Relaxed point defects in NaCsMnAs2O6 (P21)

Each is one defect in a periodic cell, named by the atoms that it adds and removes. Nearby atoms may have rearranged, and its site needn't be the most stable one. Unless it was free, the lattice is the bulk crystal's, which may come from another functional.

One O vacancy (As12Cs6Mn6Na6O35), relaxed in r2SCAN+U:
65
Lattice="1.381 -8.4565 5.9974 9.3748 0 5.9973 -7.9938 16.9131 0.0001" pbc="T T T"
As -7.142 15.525 0.675
O -3.411 9.192 0.791
O -0.802 2.752 0.971
O -6.811 14.063 1.47
Na 0.574 1.369 2.204
Cs -2.953 11.319 2.902
Cs -3.485 7.107 3.119
Cs -3.561 15.547 3.13
Na 0.762 -2.82 3.772
Na 0.77 5.611 3.757
O 0.175 1.392 4.486
O 0.109 9.896 4.542
O 1.951 3.564 4.628
O 1.864 -4.864 4.657
O -0.708 3.94 4.774
O -0.757 12.415 4.823
O -1.12 -1.87 4.938
O -1.116 15.036 4.925
O -1.074 6.568 4.957
O 2.135 6.928 5.044
O 2.113 -1.475 5.066
O -3.161 4.894 5.199
O 4.757 4.93 5.221
O -3.229 13.362 5.174
As 0.484 -5.587 5.319
As 0.56 2.84 5.273
As 0.486 11.27 5.543
Mn -0.468 8.351 5.749
Mn 7.492 -0.15 5.796
Mn -0.458 -0.12 5.786
As -1.657 13.65 5.84
As -1.607 5.195 5.871
As 6.322 5.229 5.868
As -3.582 9.434 6.147
As 4.395 9.452 6.138
Mn 3.202 -4.35 6.192
As 4.379 0.999 6.163
Mn 3.181 4.112 6.249
Mn 3.239 12.547 6.171
As 2.207 -1.359 6.718
As 2.227 7.095 6.689
O 5.933 0.679 6.826
O -2.031 9.16 6.846
O 0.669 2.709 6.921
O 3.816 -6.119 7.05
O 3.86 2.374 7.086
O 3.788 10.774 7.099
O 3.467 -0.259 7.24
O -4.478 8.139 7.204
O 3.575 8.101 7.188
O 8.846 -0.642 7.312
O 0.896 7.94 7.313
O 0.81 -0.655 7.367
O 2.595 -2.816 7.486
O 2.506 5.638 7.502
Na 2.018 1.446 8.322
Na 2.207 9.666 8.412
Cs 6.142 -5.557 8.946
Cs 6.293 2.873 8.898
Cs 5.793 -1.356 9.105
Na 2.164 5.503 9.811
O 9.503 -7.051 10.543
O 8.577 -4.518 10.783
O 3.246 3.539 10.757
O 3.548 6.938 11.019
